Relaxed structures from a DFT study of F on O's site in amorphous In-Ga oxide (In:Ga = 1:5)

They can include metastable forms and reference structures, such as a clean host or a free molecule. Learned potentials proposed many of the starting structures, and made any amorphous part.

A periodic cell (FGa60In12O107, charge +1), relaxed in r2SCAN:
180
Lattice="12.9408 0 0 0 12.9408 0 0 0 12.9408" pbc="T T T"
Ga 6.049 5.41 0.144
O 9.556 12.35 0.132
In 12.171 8.137 0.197
O 6.049 8.597 0.248
Ga 10.067 1.211 0.378
O 5.794 1.981 0.4
O 8.389 2.069 0.393
O 2.924 2.235 0.409
Ga 7.877 8.348 0.443
Ga 5.104 10.299 0.418
O 8.605 9.987 0.651
In 2.751 0.229 0.874
O 7.355 4.351 0.898
O 6.519 11.535 0.899
Ga 5.648 0.203 1.112
O 0.257 3.307 1.094
Ga 9.191 3.961 1.061
O 1.058 8.397 1.065
O 11.686 0.569 1.204
O 12.779 6.067 1.152
O 10.594 2.823 1.31
O 11.792 10.813 1.39
Ga 2.015 3.378 1.534
Ga 2.052 6.828 1.54
O 10.569 8.149 1.494
O 1.383 11.818 1.462
O 2.805 5.054 1.65
Ga 6.883 2.634 1.836
O 5.404 6.083 1.783
O 8.022 7.135 1.812
In 2.216 9.951 1.813
F 10.113 5.395 2.047
Ga 12.141 2.176 2.151
In 9.979 10.097 2.198
O 4.393 10.467 2.201
Ga 12.696 12.327 2.254
O 4.256 0.218 2.388
O 6.967 0.826 2.448
O 3.125 8.037 2.7
O 0.663 1.11 2.785
Ga 4.341 4.892 2.75
O 5.266 3.253 2.939
Ga 9.645 7.237 2.897
O 8.352 3.209 2.963
Ga 12.396 5.946 2.956
Ga 6.603 6.931 2.951
O 2.156 3.183 3.386
O 1.244 6.488 3.421
O 9.67 11.835 3.382
Ga 4.41 9.118 3.533
Ga 7.965 12.646 3.504
Ga 4.903 11.979 3.716
O 6.096 8.475 3.784
O 9.185 8.913 3.763
O 1.29 9.712 3.763
O 11.253 2.166 3.917
O 11.327 7.11 3.906
O 6.718 11.392 3.95
O 12.712 4.493 4.084
O 12.407 11.843 4.057
Ga 9.461 2.276 4.197
O 8.658 6.225 4.246
Ga 1.605 1.592 4.319
Ga 1.698 4.778 4.376
O 3.522 5.249 4.376
O 6.061 5.794 4.362
Ga 1.835 8.038 4.379
Ga 4.778 2.267 4.482
In 7.515 4.369 4.546
O 4.111 10.589 4.665
Ga 1.033 11.211 4.848
O 8.539 0.845 4.899
In 7.539 9.676 4.876
O 2.052 12.799 4.923
O 4.871 0.469 4.975
Ga 10.77 11.49 4.959
Ga 12.111 3.155 5.245
O 3.497 8.226 5.29
Ga 11.784 8.156 5.362
O 3.201 2.234 5.543
O 6.211 2.956 5.473
O 9.194 3.59 5.456
In 4.578 6.491 5.63
O 0.692 2.301 5.791
O 0.54 7.55 5.841
O 11.61 9.951 5.761
Ga 8.914 6.861 5.918
O 9.048 10.859 5.917
Ga 3.341 0.355 6.208
O 1.555 4.854 6.278
O 7.54 8 6.318
O 1.754 10.482 6.34
Ga 3.733 10.01 6.391
O 10.704 12.815 6.362
Ga 8.759 12.619 6.494
O 10.421 7.733 6.645
Ga 6.785 1.797 6.75
O 6.928 12.887 6.664
O 11.354 3.385 6.878
O 5.864 9.969 6.881
Ga 2.053 3.063 7.058
O 3.981 11.825 7.15
Ga 0.698 6.213 7.192
Ga 9.531 3.744 7.318
O 9.104 5.6 7.283
Ga 5.75 11.758 7.528
O 4.461 6.493 7.64
In 10.424 9.705 7.599
O 8.096 2.665 7.784
O 2.605 1.155 7.889
O 3.697 3.535 7.945
Ga 7.005 8.866 7.863
O 3.178 9.112 7.955
Ga 1.52 9.945 8.047
Ga 10.882 12.832 8.227
O 5.757 1.83 8.281
O 12.058 6.095 8.299
Ga 10.252 6.552 8.428
O 8.44 9.881 8.428
O 9.008 12.793 8.422
Ga 12.071 3.064 8.598
O 0.934 3.403 8.61
O 12.909 9.169 8.605
Ga 4.533 4.935 8.679
O 1.611 6.807 8.68
Ga 3.336 7.477 8.902
O 11.144 11.164 8.909
O 11.855 1.201 8.992
Ga 4.098 1.93 9.066
O 10.418 3.74 9.14
O 6.357 4.707 9.068
O 6.31 11.708 9.247
Ga 6.93 2.91 9.324
O 6.581 7.812 9.325
O 1.42 11.364 9.28
Ga 2.182 0.056 9.44
O 10.485 8.239 9.399
Ga 8.121 11.489 9.4
In 12.845 7.418 9.807
O 3.98 0.157 9.88
O 9.046 5.98 9.881
Ga 7.191 6.123 9.915
O 3.848 5.911 10.054
In 12.668 10.559 10.286
Ga 1.439 3.096 10.444
O 3.297 2.857 10.518
O 3.618 8.465 10.473
O 1.208 1.147 10.602
O 8.173 2.876 10.691
O 5.743 2.304 10.807
Ga 9.972 3.159 10.823
Ga 9.685 9.17 10.846
Ga 12.271 1.105 10.876
O 12.453 3.136 10.902
Ga 5.316 12.249 10.902
O 8.615 10.665 10.967
In 5.581 8.443 11.117
O 0.703 8.754 11.281
O 10.546 1.548 11.532
Ga 9.888 6.242 11.504
O 11.741 6.58 11.522
O 5.577 10.502 11.497
O 12.271 12.254 11.489
O 7.097 12.886 11.514
O 1.527 4.622 11.593
O 6.542 6.427 11.63
Ga 3.167 5.444 11.698
O 11.197 9.771 11.793
Ga 7.206 1.767 11.902
O 8.98 7.798 11.927
Ga 2.451 8.606 11.922
Ga 4.373 2.639 12.1
O 10.049 4.54 12.243
O 4.564 4.476 12.484
In 12.516 4.613 12.526
Ga 7.939 11.497 12.6
O 4.395 12.742 12.599
O 2.804 6.943 12.702
Ga 11.161 11.493 12.734
O 3.235 9.922 12.896

A periodic cell (FGa60In12O107, charge +1), relaxed in HSE06:
180
Lattice="12.9408 0 0 0 12.9408 0 0 0 12.9408" pbc="T T T"
Ga 6.051 5.408 0.146
O 9.572 12.35 0.11
In 12.188 8.092 0.197
O 6.059 8.61 0.215
Ga 10.073 1.211 0.368
O 5.791 1.96 0.412
O 8.393 2.066 0.388
O 2.932 2.219 0.434
Ga 7.878 8.355 0.436
Ga 5.091 10.304 0.397
O 8.631 9.983 0.639
In 2.79 0.215 0.899
O 7.348 4.331 0.884
O 6.531 11.507 0.882
Ga 9.183 3.955 1.03
Ga 5.675 0.177 1.114
O 0.259 3.306 1.108
O 12.721 6.047 1.144
O 1.056 8.369 1.096
O 11.681 0.576 1.216
O 10.584 2.823 1.302
O 11.797 10.832 1.385
Ga 2.014 3.368 1.546
O 10.592 8.148 1.492
O 1.406 11.835 1.491
Ga 2.11 6.841 1.552
O 2.807 5.046 1.662
Ga 6.885 2.618 1.839
O 5.422 6.062 1.801
O 8.012 7.158 1.814
In 2.209 9.947 1.798
F 10.052 5.393 2.022
Ga 12.127 2.182 2.154
In 10.002 10.085 2.18
O 4.378 10.457 2.18
Ga 12.701 12.337 2.258
O 4.293 0.2 2.396
O 7.002 0.804 2.425
O 3.145 8.036 2.702
O 0.633 1.12 2.815
Ga 4.344 4.878 2.753
Ga 9.646 7.232 2.883
O 5.268 3.246 2.96
O 8.325 3.205 2.979
Ga 12.417 5.96 2.956
Ga 6.61 6.931 2.966
O 2.155 3.178 3.396
O 1.261 6.492 3.416
O 9.675 11.802 3.38
Ga 4.421 9.132 3.519
Ga 7.985 12.636 3.499
O 9.199 8.912 3.74
Ga 4.917 11.99 3.743
O 6.105 8.488 3.77
O 1.326 9.722 3.759
O 11.234 2.211 3.917
O 11.325 7.103 3.901
O 6.727 11.397 3.96
O 12.725 4.512 4.092
O 12.419 11.823 4.057
Ga 9.445 2.292 4.207
O 8.645 6.232 4.243
Ga 1.588 1.599 4.333
Ga 1.703 4.778 4.379
O 3.529 5.24 4.377
O 6.066 5.813 4.392
Ga 1.842 8.046 4.376
Ga 4.772 2.279 4.511
In 7.497 4.369 4.546
O 4.124 10.589 4.663
In 7.568 9.672 4.837
Ga 1.053 11.214 4.844
O 8.56 0.83 4.885
O 2.045 12.813 4.938
O 4.857 0.481 4.987
Ga 10.777 11.485 4.952
Ga 12.11 3.175 5.241
O 3.5 8.223 5.285
Ga 11.769 8.15 5.359
O 6.207 2.96 5.493
O 9.156 3.593 5.469
O 3.193 2.242 5.56
In 4.558 6.489 5.628
O 0.685 2.321 5.797
O 0.529 7.552 5.825
O 11.58 9.939 5.758
Ga 8.9 6.864 5.914
O 9.033 10.861 5.907
Ga 3.332 0.364 6.22
O 1.554 4.864 6.281
O 7.548 8.032 6.304
O 1.759 10.485 6.342
Ga 3.747 10.015 6.396
O 10.701 12.801 6.352
Ga 8.754 12.618 6.484
O 10.405 7.739 6.638
O 6.927 12.911 6.678
Ga 6.778 1.816 6.783
O 11.337 3.391 6.868
O 5.829 9.974 6.913
Ga 2.05 3.077 7.065
O 3.985 11.835 7.146
Ga 0.693 6.228 7.183
Ga 9.52 3.759 7.325
O 9.107 5.616 7.284
Ga 5.751 11.767 7.532
O 4.455 6.484 7.631
In 10.379 9.715 7.577
O 8.088 2.685 7.803
O 2.611 1.153 7.904
Ga 6.99 8.872 7.853
O 3.176 9.107 7.95
O 3.681 3.539 7.966
Ga 1.533 9.956 8.051
Ga 10.887 12.817 8.21
O 5.748 1.858 8.306
O 12.056 6.127 8.29
Ga 10.252 6.579 8.42
O 8.415 9.896 8.407
O 9.018 12.775 8.409
Ga 12.06 3.045 8.574
O 0.918 3.392 8.61
O 0.004 9.165 8.636
Ga 4.535 4.937 8.68
O 1.608 6.805 8.671
Ga 3.33 7.47 8.891
O 11.162 11.147 8.87
O 11.841 1.194 8.984
Ga 4.085 1.934 9.08
O 10.425 3.732 9.137
O 6.354 4.719 9.083
O 6.316 11.741 9.247
Ga 6.924 2.928 9.345
O 6.585 7.818 9.321
O 1.424 11.365 9.287
O 10.464 8.261 9.382
Ga 8.118 11.489 9.394
Ga 2.185 0.054 9.45
In 12.858 7.415 9.806
O 3.977 0.166 9.904
O 9.048 5.994 9.874
Ga 7.195 6.135 9.919
O 3.828 5.899 10.046
In 12.664 10.552 10.273
Ga 1.429 3.092 10.444
O 3.288 2.847 10.538
O 3.624 8.441 10.467
O 1.198 1.147 10.588
O 8.179 2.852 10.689
O 5.746 2.328 10.834
Ga 9.974 3.152 10.816
Ga 12.269 1.102 10.865
O 12.458 3.13 10.921
Ga 9.695 9.169 10.856
Ga 5.317 12.245 10.906
O 8.614 10.659 10.956
In 5.582 8.445 11.103
O 0.703 8.728 11.296
O 10.554 1.55 11.528
Ga 9.896 6.24 11.492
O 11.745 6.578 11.507
O 5.544 10.492 11.472
O 12.268 12.246 11.469
O 7.087 12.884 11.531
O 1.524 4.618 11.594
O 6.534 6.423 11.628
Ga 3.162 5.439 11.693
O 11.211 9.77 11.784
Ga 7.204 1.763 11.908
O 8.989 7.793 11.927
Ga 2.456 8.591 11.907
Ga 4.372 2.648 12.116
O 10.041 4.537 12.223
O 4.557 4.482 12.493
In 12.526 4.597 12.53
Ga 7.957 11.495 12.596
O 4.403 12.691 12.626
O 2.81 6.936 12.702
Ga 11.174 11.487 12.723
O 3.218 9.905 12.89

A periodic cell (FGa60In12O107, charge -1), relaxed in r2SCAN:
180
Lattice="12.9408 0 0 0 12.9408 0 0 0 12.9408" pbc="T T T"
Ga 5.957 5.378 0.136
In 12.031 8.199 0.164
Ga 7.936 8.209 0.265
O 6.028 8.536 0.345
O 9.386 12.338 0.314
O 5.751 2.027 0.425
O 8.418 2.121 0.373
Ga 10.033 1.12 0.5
O 2.815 2.287 0.47
O 8.527 9.946 0.5
Ga 5.144 10.193 0.513
O 7.292 4.338 0.851
O 11.554 10.663 1.037
O 6.434 11.564 0.979
Ga 5.551 0.238 1.1
In 2.587 0.329 1.077
Ga 9.155 3.848 1.134
O 0.913 8.433 1.081
O 11.758 0.545 1.204
O 0.055 3.335 1.171
O 12.832 6.052 1.191
O 1.301 11.71 1.329
O 10.398 8.144 1.431
Ga 1.81 6.785 1.463
Ga 1.846 3.38 1.601
O 2.677 5.061 1.601
O 5.299 6.051 1.781
In 2.216 9.896 1.757
O 10.331 2.505 1.879
Ga 6.735 2.721 1.899
O 7.972 7.146 1.86
Ga 12.521 11.993 1.938
F 10.205 5.283 2.136
In 9.792 10.108 2.112
O 4.349 10.459 2.235
Ga 12.215 2.022 2.254
O 4.208 0.213 2.431
O 6.894 0.882 2.442
O 1.014 1.217 2.623
Ga 4.174 4.903 2.727
O 3.072 8.04 2.688
O 5.128 3.271 2.948
Ga 6.478 6.983 2.874
Ga 9.591 7.275 2.937
O 8.213 3.308 2.964
Ga 12.316 5.889 2.967
O 9.659 11.844 3.297
O 1.189 6.485 3.432
Ga 7.955 12.694 3.44
O 2.075 3.354 3.471
Ga 4.353 9.133 3.572
O 11.389 7.267 3.746
O 9.115 8.964 3.742
Ga 4.938 12.001 3.73
O 1.307 9.729 3.761
O 12.384 11.839 3.811
Ga 9.617 2.303 3.89
O 6.02 8.455 3.88
O 6.741 11.416 3.94
O 11.472 2.029 4.045
Ga 1.664 1.659 4.333
O 12.622 4.601 4.279
Ga 1.855 8.025 4.327
O 3.516 5.384 4.389
O 6.168 5.843 4.369
O 8.884 6.205 4.376
Ga 4.811 2.297 4.524
Ga 1.66 4.895 4.471
In 7.646 4.454 4.607
O 8.649 0.91 4.746
O 4.147 10.63 4.698
Ga 0.934 11.227 4.804
Ga 10.782 11.494 4.866
O 4.882 0.489 4.996
In 7.538 9.696 4.958
O 1.995 12.819 4.961
Ga 11.907 8.251 5.203
Ga 12.133 3.152 5.346
O 9.374 3.543 5.318
O 3.49 8.282 5.29
O 3.223 2.244 5.541
O 6.265 3.004 5.47
In 4.681 6.591 5.596
O 11.803 10.064 5.647
O 0.75 2.328 5.839
O 0.606 7.588 5.827
O 9.119 10.9 5.885
Ga 9.14 6.879 6.036
Ga 3.345 0.331 6.214
O 10.8 12.865 6.241
O 1.581 4.894 6.362
O 7.738 7.997 6.387
Ga 3.6 10.081 6.362
O 1.707 10.572 6.353
Ga 8.841 12.69 6.359
O 10.64 7.817 6.473
O 7.003 0.008 6.596
Ga 6.819 1.838 6.753
O 6.218 10.038 6.867
O 11.378 3.299 7
Ga 2.066 3.079 7.096
O 4.091 11.808 7.137
Ga 9.576 3.709 7.18
Ga 0.701 6.277 7.232
O 9.245 5.563 7.366
Ga 5.879 11.768 7.511
O 4.385 6.465 7.594
In 10.744 9.545 7.64
O 8.129 2.741 7.748
O 2.641 1.103 7.901
Ga 7.209 8.861 7.921
O 3.171 9.149 7.937
O 3.733 3.487 7.971
Ga 1.471 9.9 8.028
Ga 10.961 12.852 8.098
O 5.821 1.82 8.306
O 9.088 12.854 8.291
O 12.13 5.969 8.358
O 12.824 9.146 8.536
O 0.98 3.34 8.658
Ga 4.537 4.94 8.664
O 1.588 6.975 8.694
O 8.664 9.815 8.696
Ga 12.091 3.126 8.752
O 11.247 11.197 8.791
Ga 10.285 6.035 8.866
Ga 3.372 7.492 8.901
O 11.754 1.241 9.03
Ga 4.139 1.895 9.075
O 6.36 4.732 9.059
O 6.485 7.729 9.166
O 6.439 11.731 9.248
Ga 6.952 2.961 9.336
O 10.467 3.953 9.276
O 10.491 7.961 9.328
O 1.431 11.313 9.279
Ga 8.263 11.632 9.386
Ga 2.2 0.009 9.452
O 4.02 0.087 9.84
In 12.75 7.413 9.85
O 3.713 5.843 10.011
Ga 7.171 6.16 9.979
O 8.967 5.867 10.23
In 12.665 10.554 10.294
O 3.265 2.697 10.548
Ga 1.431 2.986 10.493
O 3.785 8.461 10.454
Ga 9.441 9.15 10.472
O 1.145 1.019 10.622
O 8.239 2.772 10.638
O 5.748 2.407 10.829
Ga 12.195 1.02 10.889
O 12.447 3.076 10.854
Ga 9.996 3.18 10.934
O 8.97 11.075 10.991
Ga 5.286 12.298 10.989
In 5.794 8.52 11.108
O 0.763 8.841 11.192
O 8.003 8.4 11.299
O 12.014 12.166 11.445
O 11.029 9.561 11.532
O 6.995 0.028 11.601
O 1.511 4.501 11.643
O 6.316 6.378 11.6
O 11.754 6.536 11.579
O 5.732 10.588 11.6
O 10.575 1.562 11.688
Ga 3.108 5.42 11.698
Ga 2.523 8.612 11.813
Ga 7.187 1.85 11.936
Ga 9.669 6.281 12.033
Ga 4.3 2.574 12.151
O 10.192 4.348 12.448
Ga 10.649 11.277 12.36
O 4.465 4.434 12.503
In 12.488 4.653 12.501
O 2.618 6.935 12.628
Ga 7.771 11.49 12.578
O 4.265 12.932 12.601
O 3.298 9.867 12.876

A periodic cell (FGa60In12O107, charge -1), relaxed in HSE06:
180
Lattice="12.9408 0 0 0 12.9408 0 0 0 12.9408" pbc="T T T"
Ga 5.963 5.381 0.139
In 12.018 8.135 0.165
Ga 7.883 8.26 0.284
O 5.997 8.555 0.323
O 9.41 12.349 0.289
O 5.74 2.005 0.429
O 8.418 2.116 0.364
Ga 10.043 1.13 0.494
O 2.831 2.273 0.484
O 8.546 9.959 0.52
Ga 5.107 10.212 0.477
O 7.284 4.319 0.843
O 6.438 11.541 0.949
Ga 5.563 0.214 1.099
In 2.616 0.318 1.09
Ga 9.148 3.845 1.117
O 0.891 8.42 1.072
O 11.559 10.686 1.072
O 11.755 0.554 1.227
O 0.064 3.33 1.163
O 12.828 6.035 1.209
O 1.31 11.731 1.374
Ga 1.816 6.787 1.455
O 10.427 8.144 1.461
Ga 1.849 3.368 1.604
O 2.672 5.058 1.607
In 2.192 9.89 1.731
O 5.313 6.037 1.795
O 7.952 7.172 1.849
O 10.32 2.509 1.873
Ga 6.735 2.7 1.894
Ga 12.524 12.012 1.968
F 10.122 5.285 2.102
In 9.813 10.087 2.125
O 4.318 10.456 2.2
Ga 12.207 2.038 2.256
O 4.23 0.206 2.437
O 6.919 0.859 2.417
O 1.008 1.242 2.637
Ga 4.172 4.895 2.723
O 3.057 8.048 2.674
Ga 6.477 6.986 2.888
Ga 9.579 7.262 2.929
O 5.136 3.27 2.961
O 8.194 3.297 2.969
Ga 12.351 5.912 2.991
O 9.662 11.82 3.294
O 1.206 6.491 3.441
Ga 7.968 12.679 3.438
O 2.097 3.359 3.471
Ga 4.346 9.148 3.537
O 9.101 8.95 3.736
O 11.374 7.244 3.768
O 1.319 9.744 3.753
O 12.385 11.833 3.839
Ga 4.944 12.019 3.751
Ga 9.602 2.313 3.894
O 6.009 8.472 3.858
O 6.735 11.422 3.94
O 11.457 2.068 4.04
Ga 1.667 1.673 4.337
O 12.642 4.602 4.277
Ga 1.853 8.042 4.32
O 3.527 5.382 4.385
O 6.176 5.869 4.397
O 8.869 6.2 4.374
Ga 4.81 2.316 4.544
Ga 1.674 4.894 4.472
In 7.628 4.452 4.594
O 8.662 0.899 4.73
O 4.141 10.632 4.679
Ga 0.963 11.249 4.785
In 7.535 9.697 4.947
Ga 10.767 11.482 4.881
O 4.875 0.508 5.004
O 2.005 12.837 4.964
Ga 11.883 8.239 5.218
Ga 12.137 3.163 5.346
O 9.341 3.544 5.324
O 3.488 8.286 5.273
O 6.26 3.016 5.489
O 3.221 2.256 5.553
In 4.663 6.597 5.591
O 11.748 10.039 5.663
O 0.753 2.344 5.836
O 0.593 7.591 5.816
O 9.078 10.925 5.851
Ga 9.13 6.875 6.032
Ga 3.348 0.341 6.22
O 10.789 12.85 6.248
Ga 3.587 10.089 6.344
O 1.698 10.58 6.343
O 1.583 4.906 6.36
O 7.742 8.004 6.378
Ga 8.829 12.695 6.355
O 10.63 7.799 6.494
O 6.998 0.041 6.612
Ga 6.812 1.863 6.781
O 6.243 10.045 6.863
O 11.369 3.302 6.993
Ga 2.067 3.098 7.095
O 4.103 11.804 7.116
Ga 9.569 3.716 7.176
Ga 0.697 6.288 7.223
O 9.253 5.566 7.366
Ga 5.889 11.766 7.504
O 4.394 6.468 7.587
In 10.774 9.509 7.676
O 8.127 2.756 7.763
O 2.659 1.095 7.908
Ga 7.228 8.865 7.913
O 3.162 9.151 7.915
O 3.721 3.496 7.983
Ga 1.47 9.912 8.02
Ga 10.953 12.83 8.098
O 5.816 1.855 8.331
O 9.088 12.826 8.287
O 12.134 5.99 8.354
O 12.835 9.143 8.533
Ga 12.085 3.102 8.745
O 0.972 3.323 8.65
Ga 4.54 4.946 8.662
O 1.59 6.978 8.679
O 8.683 9.797 8.701
O 11.261 11.181 8.791
Ga 10.294 6.037 8.863
Ga 3.368 7.492 8.884
O 11.744 1.225 9.025
Ga 4.13 1.899 9.078
O 6.357 4.744 9.071
O 6.512 7.741 9.17
O 6.448 11.726 9.236
O 10.481 3.949 9.277
O 1.428 11.315 9.272
Ga 6.954 2.981 9.357
O 10.508 7.961 9.358
Ga 8.264 11.607 9.382
Ga 2.209 0.002 9.455
In 12.768 7.41 9.848
O 4.022 0.093 9.855
O 3.698 5.836 9.999
Ga 7.178 6.17 9.984
O 8.97 5.865 10.216
In 12.673 10.548 10.296
O 3.793 8.441 10.439
Ga 1.432 2.978 10.484
Ga 9.447 9.148 10.503
O 1.146 1.015 10.604
O 3.268 2.689 10.558
O 8.25 2.747 10.633
O 12.458 3.063 10.849
Ga 12.201 1.014 10.879
O 5.76 2.441 10.858
Ga 10.002 3.172 10.927
O 8.958 11.06 10.992
Ga 5.276 12.286 10.999
In 5.796 8.519 11.094
O 0.781 8.847 11.153
O 8.005 8.399 11.327
O 12.031 12.158 11.442
O 6.979 0.02 11.609
O 1.515 4.485 11.641
O 6.32 6.378 11.603
O 11.826 6.523 11.577
O 11.041 9.564 11.556
O 5.675 10.568 11.567
O 10.594 1.563 11.688
Ga 3.098 5.422 11.687
Ga 2.524 8.604 11.786
Ga 7.187 1.841 11.936
Ga 9.664 6.274 12.034
Ga 4.307 2.606 12.16
O 10.205 4.333 12.434
Ga 10.69 11.274 12.389
O 4.459 4.455 12.508
In 12.499 4.639 12.498
O 2.604 6.932 12.615
Ga 7.804 11.507 12.586
O 4.261 12.861 12.634
O 3.259 9.863 12.857
